Relaxed structures: amorphous Ge18S70.5Te11.5

A learned potential made each cell by melting and quenching, and set its density. DFT then relaxed only the atoms.

A cell of the glass (Ge14S56Te9), relaxed in r2SCAN-D3:
79
Lattice="13.3324 0 0 0 13.3324 0 0 0 13.3324" pbc="T T T"
Ge 6.314 12.327 0.112
Ge 8.308 5.273 0.408
S 2.936 12.394 0.537
S 8.296 3.029 0.562
Te 12.543 7.259 0.729
S 11.857 3.938 0.833
S 12.244 9.741 0.885
S 11.951 0.147 1.037
S 8.971 9.086 1.034
S 5.696 9.35 1.295
S 4.634 13.254 1.301
S 1.462 7.203 1.424
S 8.082 12.655 1.457
S 3.93 9.66 2.161
S 5.167 5.673 2.357
S 5.212 3.669 2.519
S 8.889 5.703 2.519
Ge 8.511 10.723 2.492
Ge 8.544 3.502 2.73
Ge 11.982 3.533 3.019
Te 13.038 0.086 3.239
S 0.493 2.324 3.376
S 10.183 2.424 3.795
S 10.295 11.042 3.842
S 6.652 3.079 3.888
S 12.368 5.549 3.951
S 7.119 9.986 4.083
Te 3.668 7.638 4.233
S 1.639 9.017 4.296
Te 3.266 11.867 4.484
S 3.627 0.94 4.576
S 1.868 4.48 5.319
Ge 9.017 9.901 5.257
S 9.652 7.79 5.604
S 13.219 4.95 5.719
S 3.038 6.025 5.968
S 1.337 12.01 6.025
Ge 1.306 9.812 6.378
S 8.22 2.676 6.814
Te 4.153 1.295 6.886
Te 6.321 12.942 6.856
Te 12.015 1.638 7.021
S 6.906 5.988 7.211
S 12.697 9.106 7.199
S 8.754 10.732 7.323
S 11.667 12.606 7.286
Ge 8.484 7.544 7.488
S 7.222 9.396 7.73
S 8.023 0.97 7.933
S 2.653 9.035 7.977
Ge 7.437 4.13 8.332
S 4.095 4.282 8.505
S 0.528 1.547 8.579
S 0.463 5.98 8.696
Ge 0.704 8.222 8.766
S 9.964 7.43 9.13
S 11.14 12.511 9.275
S 5.649 3.354 9.455
S 3.536 5.851 9.762
S 8.961 4.132 9.928
Ge 12.723 0.507 10.192
S 1.618 5.422 10.303
S 5.016 13.101 10.533
Ge 8.751 6.251 10.588
S 0.213 8.934 10.806
S 6.759 7.112 10.857
S 3.772 1.34 10.969
S 0.743 12.484 11.334
S 11.432 1.843 11.441
S 6.788 0.082 11.536
Te 2.329 9.293 11.897
Ge 2.203 0.502 12.327
S 9.897 6.192 12.472
S 5.75 10.256 12.764
Te 5.927 6.096 13.038
S 2.615 7.206 13.022
S 1.418 2.433 13.062
S 10.488 9.917 13.222
Ge 12.585 1.994 13.33

A cell of the glass (Ge14S55Te9), relaxed in r2SCAN-D3:
78
Lattice="13.2772 0 0 0 13.2772 0 0 0 13.2772" pbc="T T T"
Ge 1.376 11.652 0.109
S 0.684 2.715 0.598
S 6.604 7.263 0.688
S 4.678 7.999 0.748
S 7.734 12.842 0.823
S 10.101 7.763 1.007
S 6.58 1.224 1.178
S 2.758 13.045 1.189
S 2.225 5.859 1.278
Ge 8.106 2.883 1.536
S 11.987 7.165 1.605
S 11.908 5.144 1.96
S 0.517 10.702 1.954
S 9.946 1.918 2.373
S 10.316 11.057 2.442
Ge 9.353 9.041 2.741
S 7.115 9.432 2.774
Ge 8.524 12.296 2.867
S 3.578 2.73 2.954
Ge 1.503 12.454 2.957
S 7.024 4.132 3.092
S 13.212 0.738 3.433
Te 3.031 5.148 3.41
S 9.032 0.937 3.945
Te 5.651 2.397 4.058
S 7.191 11.034 4.133
Te 3.815 9.938 4.167
Te 1.878 8.031 4.52
S 10.028 8.269 4.74
S 8.987 6.485 4.787
S 2.737 12.009 4.777
S 12.831 0.501 5.445
S 7.236 6.758 5.839
S 5.075 3.682 6.058
S 0.022 2.275 6.367
S 2.065 2.431 6.485
S 2.482 6.825 6.523
S 6.648 0.601 6.785
Te 0.696 10.419 6.974
S 12.518 8.518 7.232
Ge 6.435 2.666 7.566
S 8.389 3.698 7.628
S 5.721 9.264 7.62
S 10.164 12.229 7.712
Ge 7.913 5.912 7.84
S 8.443 11.038 7.782
S 2.749 1.17 7.963
Ge 0.803 7.167 7.997
S 9.983 6.715 8.119
S 13.011 5.224 8.326
Te 4.107 10.816 8.314
Ge 7.192 12.703 8.636
S 0.331 11.405 9.145
S 6.459 6.151 9.485
Ge 3.45 2.425 9.696
S 5.679 2.724 9.666
S 10.336 12.757 9.669
S 1.877 7.933 9.794
S 8.61 0.635 9.927
S 2.858 4.552 9.931
S 5.496 12.098 9.887
Te 6.491 8.501 10.121
Ge 0.644 4.51 10.211
S 10.125 6.918 10.157
S 13.098 2.415 10.315
Te 10.247 9.331 10.488
Ge 0.797 9.74 10.58
S 3.138 1.247 11.577
S 12.255 9.353 11.822
S 0.067 5.787 11.934
Ge 0.961 1.511 12.03
Te 10.364 3.136 11.989
S 2.435 10.257 12.054
S 13.143 12.849 12.238
S 7.583 8.296 12.493
Ge 12.41 4.213 13.226
S 8.582 4.282 13.173
S 3.652 6.414 13.196

A cell of the glass (Ge15S57Te9), relaxed in r2SCAN-D3:
81
Lattice="13.4375 0 0 0 13.4375 0 0 0 13.4375" pbc="T T T"
S 5.246 10.899 0.04
S 2.681 4.435 0.145
S 5.943 3.03 0.344
S 9.44 1.585 0.42
S 10.49 8.354 0.507
S 8.705 5.361 0.826
S 8.751 11.248 0.978
Ge 6.955 9.944 1.123
S 12.176 4.321 1.438
S 13.211 10.048 1.486
S 5.729 1.407 1.58
Ge 1.486 8.613 1.606
S 4.942 6.623 1.719
S 11.725 8.767 2.118
Ge 10.224 4.878 2.362
S 11.986 0.767 2.578
Ge 9.838 1.433 2.632
S 3.026 9.884 2.595
S 1.134 6.717 2.693
Ge 4.572 8.355 3.04
Te 13.075 2.847 3.105
S 6.548 9.397 3.244
Te 9.719 11.434 3.172
S 5.811 2.047 3.531
S 8.506 0.004 3.686
S 9.458 3.317 3.724
S 3.327 4.283 3.659
S 10.132 6.659 3.747
S 3.913 2.403 4.247
Te 0.176 7.572 4.739
S 13.275 11.231 4.867
S 11.697 6.154 4.999
S 6.515 5.059 5.141
S 3.968 7.725 5.105
S 1.155 12.762 5.226
Ge 4.322 5.526 5.268
S 2.889 11.888 5.921
S 10.388 12.064 6.219
S 9.054 2.014 6.532
S 12.053 10.951 6.515
Te 11.143 0.957 6.911
S 3.458 4.839 7.229
Ge 7.042 4.948 7.3
S 9.31 5.113 7.418
S 7.832 7.947 7.66
S 7.087 13.028 7.823
S 0.101 6.431 7.978
Ge 2.851 12.367 8.112
S 6.138 3.099 8.184
Te 2.449 6.773 8.248
S 3.542 1.022 8.251
Ge 7.806 1.63 8.34
S 6.31 6.759 8.407
S 9.434 6.961 8.42
S 0.653 2.175 8.687
S 0.833 11.974 8.924
S 4.344 10.983 9.008
Te 11.998 3.286 9.178
Ge 6.046 12.289 9.634
S 12.904 5.466 9.707
Ge 0.599 0.418 10.101
S 11.095 12.231 10.11
S 8.999 1.726 10.212
Ge 3.776 1.347 10.459
S 7.435 10.799 10.498
S 3.859 3.596 10.615
S 4.549 8.359 10.749
Te 8.659 3.992 10.965
S 12.094 0.267 11.173
S 5.693 0.444 11.15
S 12.603 8.9 11.17
S 4.889 6.508 11.54
S 2.156 4.13 11.624
S 2.162 0.483 11.692
Ge 6.074 9.637 11.833
Te 10.838 10.503 11.771
Te 11.495 7.008 12.184
S 2.077 8.071 12.979
S 7.35 8.315 13.057
Ge 8.165 3.334 13.433
Ge 3.577 6.502 13.39

A cell of the glass (Ge14S55Te9), relaxed in r2SCAN-D3:
78
Lattice="13.2772 0 0 0 13.2772 0 0 0 13.2772" pbc="T T T"
S 11.475 1.551 0.132
S 11.521 6.859 0.079
S 3.815 2.707 0.288
Te 3.889 7.432 0.298
S 9.168 4.01 0.366
S 10.231 13.18 0.571
S 10.84 3.052 1.284
S 6.297 10.4 1.413
Ge 1.311 11.305 1.532
S 1.448 7.442 1.556
S 8.588 7.595 1.673
S 1.244 0.224 1.914
S 7.916 4.343 1.92
S 4.954 7.005 2.423
S 12.63 10.758 2.422
Ge 6.66 8.46 2.451
S 4.74 0.192 2.821
S 2.838 10.242 2.791
S 8.719 5.985 2.926
Ge 4.833 11.197 2.916
Te 12.915 12.872 3.662
S 6.282 0.768 4.039
S 11.551 4.372 4.414
Te 12.735 7.599 4.65
S 0.249 4.121 4.843
Te 7.317 9.151 4.87
S 5.327 10.484 4.999
S 0.3 2.047 5.272
S 0.684 9.418 5.528
S 3.77 2.925 5.684
S 4.618 6.844 5.761
S 10.579 7.782 5.785
Ge 5.218 1.239 5.961
S 10.488 4.132 6.141
S 9.181 13.178 6.058
Te 10.005 10.954 6.428
S 4.053 12.671 6.536
S 2.739 6.512 6.572
Ge 2.011 2.082 6.722
S 7.583 5.717 7.058
Ge 10.679 6.104 7.239
S 6.71 2.254 7.264
Te 1.95 8.581 7.453
S 2.412 0.081 7.577
Ge 5.755 6.859 7.687
Ge 8.228 0.743 7.889
S 12.599 5.998 8.337
S 11.484 11.801 8.335
S 1.418 3.221 8.572
S 8.942 6.041 8.611
Te 6.395 9.157 8.71
S 9.908 1.878 8.84
S 4.604 5.437 9.032
S 12.616 10.339 9.05
S 7.375 12.681 9.48
S 3.011 11.007 9.678
S 6.312 4.803 10.042
S 4.503 1.522 10.087
Ge 2.347 2.06 10.228
Ge 12.274 7.125 10.224
S 11.297 9.129 10.191
S 8.943 2.512 10.54
Te 4.508 9.227 10.684
S 1.034 0.493 11.069
S 1.05 7.127 11.131
Ge 8.202 0.525 11.243
Ge 2.379 12.012 11.524
S 10.918 5.975 11.59
Te 2.722 4.148 11.977
S 6.089 5.247 12.008
S 9.78 12.413 12.015
Ge 4.804 1.147 12.26
S 6.173 7.301 12.299
S 1.141 10.597 12.691
S 4.073 12.436 12.904
S 6.9 1.179 12.95
S 0.621 4.161 13.106
Ge 0.429 6.458 13.219

A cell of the glass (Ge14S55Te9), relaxed in r2SCAN-D3:
78
Lattice="13.2772 0 0 0 13.2772 0 0 0 13.2772" pbc="T T T"
S 12.092 3.693 0.164
S 8.576 4.065 0.981
S 2.782 2.762 1.449
S 1.675 9.654 1.393
Ge 7.672 2.139 1.61
S 12.958 10.179 1.604
Te 12.851 12.625 1.709
S 5.581 5.438 1.761
Ge 8.295 12.077 1.785
S 9.381 0.74 1.85
Te 12.051 2.654 2.338
S 2.34 6.394 2.507
S 4.906 9.013 2.485
Ge 7.654 5.325 2.599
Te 10.835 6.846 2.557
S 8.507 7.378 2.645
S 9.714 10.566 2.595
S 6.282 12.156 2.703
Ge 2.193 4.233 3.039
Ge 4.467 6.88 2.991
S 6.445 2.296 3.446
S 0.005 4.285 3.569
S 12.392 12.775 4.066
Ge 10.422 11.68 4.394
S 3.534 3.558 4.703
Te 7.872 3.809 4.689
Ge 5.033 9.182 4.712
Te 3.489 12.423 4.798
Ge 6.892 12.13 4.863
S 11.308 7.053 4.96
S 4.927 6.994 5.174
S 8.871 13.089 5.236
S 6.968 9.991 5.488
S 3.289 10.209 5.678
S 10.011 5.925 5.982
S 10.991 10.25 6.029
S 5.362 13.237 6.055
S 1.068 5.76 6.237
S 1.012 1.926 6.484
Ge 2.168 3.84 6.455
S 8.549 7.384 6.613
S 11.636 11.822 7.207
S 7.377 6.257 7.75
S 11.589 4.011 7.862
S 2.964 7.939 8.247
S 3.461 4.115 8.265
Ge 1.322 6.465 8.328
S 9.961 12.404 8.291
Te 0.258 1.42 8.717
S 2.945 12.359 8.931
S 12.709 7.41 8.986
S 8.389 3.104 9.27
S 1.943 4.688 9.546
Te 11.481 5.375 9.645
S 2.287 0.874 9.815
S 6.537 3.828 9.889
S 5.12 9.752 9.874
Te 8.578 6.843 9.95
S 10.249 11.692 10.18
S 6.435 13.054 10.155
Ge 3.154 8.784 10.287
Ge 4.575 11.84 10.343
S 9.603 2.945 10.904
S 1.435 10.06 10.96
S 6.871 5.411 11.11
S 11.107 13.22 11.265
S 9.542 1.14 11.871
S 3.225 7.43 12.075
S 9.487 6.691 12.381
Ge 6.313 12.951 12.387
S 0.375 2.754 12.464
S 4.22 12.153 12.522
Te 10.958 8.507 12.587
Ge 1.44 8.626 12.684
S 13.009 7.186 12.824
S 2.132 3.663 12.998
S 7.896 11.473 12.97
S 6.268 1.731 13.194

A cell of the glass (Ge14S55Te9), relaxed in r2SCAN-D3:
78
Lattice="13.2772 0 0 0 13.2772 0 0 0 13.2772" pbc="T T T"
S 8.356 4.236 0.125
S 0.516 0.331 0.184
S 3.825 0.414 0.268
Ge 2.393 10.827 0.522
S 2.175 8.878 1.623
Ge 5.806 6.377 1.699
Te 6.784 10.922 1.703
S 4.733 4.422 1.813
S 3.359 12.417 1.819
S 9.992 12.493 1.866
S 7.629 2.12 2.08
S 0.15 0.633 2.185
Te 11.089 1.245 2.412
S 7.909 6.444 2.399
S 6.804 0.652 3.131
S 12.28 6.662 3.055
S 4.992 7.841 3.178
S 1.521 9.506 3.512
S 8.041 9.982 3.553
S 10.775 7.872 3.769
Ge 7.123 7.983 3.837
S 2.244 5.925 3.938
Ge 0.7 7.543 4.208
Te 4.806 1.504 4.311
S 1.229 4.449 5
Te 5.813 3.895 5.147
S 7.539 7.082 5.839
S 0.085 1.206 5.983
Ge 11.091 7.649 5.976
S 4.783 9.502 6.115
S 10.051 0.674 6.166
S 0.025 7.937 6.298
S 11.534 2.084 6.355
S 10.449 5.605 6.65
S 10.075 9.474 6.792
S 1.968 4.384 6.873
S 3.037 2.517 6.986
Te 4.055 7.268 6.951
Ge 8.002 8.757 7.243
S 6.27 10.248 7.267
S 2.339 12.171 7.415
Te 6.584 3.326 7.634
Ge 0.483 0.071 7.895
S 12.183 11.812 8.199
Ge 10.369 13.094 8.222
S 4.256 2.728 8.516
S 8.55 11.806 8.595
Ge 11.017 5.481 8.806
S 2.12 10.639 8.752
S 12.786 4.165 8.998
S 3.958 7.402 9.292
S 7.899 8.057 9.384
S 11.71 7.483 9.476
S 1.865 7.443 9.711
S 0.809 1.14 9.836
S 10.272 1.318 9.834
S 9.213 4.687 9.839
Ge 12.236 2.342 10.126
Ge 9.859 8.258 10.44
Te 3.619 11.735 10.398
S 7.708 12.384 10.356
S 10.605 10.284 10.997
S 5.294 3.039 11.726
Ge 9.711 5.166 11.956
Te 1.76 7.009 12.022
Ge 8.835 11.2 11.966
S 2.359 4.679 12.154
S 3.76 10.143 12.155
S 12.008 2.79 12.329
S 11.876 4.824 12.41
S 9.52 7.321 12.422
Te 7.266 1.998 12.784
S 5.471 6.749 12.792
Ge 4.473 4.756 12.897
S 5.727 13.15 12.947
S 7.509 9.753 13.025
S 0.381 11.589 13.137
S 9.544 12.983 13.142
